Relaxed crystal structures

Bi2O3 (Pmn21), relaxed in r2SCAN+rVV10:
{"group": "Pmn2_1", "cell": {"a": 4.334, "b": 7.583, "c": 5.641}, "sites": [["Bi", "2a", 0, 0.6802, 0.199], ["Bi", "2a", 0, 0.166, 0.2458], ["O", "2a", 0, 0.7911, 0.8623], ["O", "2a", 0, 0.915, 0.392], ["O", "2a", 0, 0.2886, 0.5948]]}

Bi2O3 (Cmc21), relaxed in r2SCAN+rVV10:
{"group": "Cmc2_1", "cell": {"a": 4.308, "b": 14.564, "c": 5.7}, "sites": [["Bi", "4a", 0, 0.0853, 0], ["Bi", "4a", 0, 0.3372, 0.0452], ["O", "4a", 0, 0.1511, 0.6757], ["O", "4a", 0, 0.2069, 0.1947], ["O", "4a", 0, 0.412, 0.3779]]}

Bi2O3 (C2/m), relaxed in r2SCAN+rVV10:
{"group": "C2/m", "cell": {"a": 29.606, "b": 4.327, "c": 5.628, "beta": 92.22}, "sites": [["Bi", "4i", 0.2923, 0, 0.193], ["Bi", "4i", 0.8323, 0, 0.7431], ["Bi", "4i", 0.4201, 0, 0.2752], ["Bi", "4i", 0.956, 0, 0.7463], ["O", "4i", 0.793, 0, 0.0673], ["O", "4i", 0.3218, 0, 0.8638], ["O", "4i", 0.355, 0, 0.3915], ["O", "4i", 0.8947, 0, 0.9207], ["O", "4i", 0.9321, 0, 0.3933], ["O", "4i", 0.4478, 0, 0.6397]]}

Bi2O3 (P213), relaxed in r2SCAN+rVV10:
{"group": "P2_13", "cell": {"a": 7.134}, "sites": [["Bi", "4a", 0.1014, 0.1014, 0.1014], ["Bi", "4a", 0.3927, 0.3927, 0.3927], ["O", "12b", 0.2776, 0.6341, 0.5256]]}

Bi2O3 (P21/m), relaxed in r2SCAN+rVV10:
{"group": "P2_1/m", "cell": {"a": 9.69, "b": 3.49, "c": 9.494, "beta": 96.14}, "sites": [["Bi", "2e", 0.5117, 0.25, 0.1771], ["Bi", "2e", 1.0223, 0.75, 0.6765], ["Bi", "2e", 0.664, 0.75, 0.4998], ["Bi", "2e", 0.8393, 0.25, 0.9446], ["O", "2e", 0.6025, 0.75, 0.0844], ["O", "2e", 0.9201, 0.25, 0.5703], ["O", "2e", 0.6844, 0.25, 0.3405], ["O", "2e", 0.8303, 0.75, 0.7907], ["O", "2e", 0.4553, 0.75, 0.3884], ["O", "2e", 0.0508, 0.25, 0.9022]]}
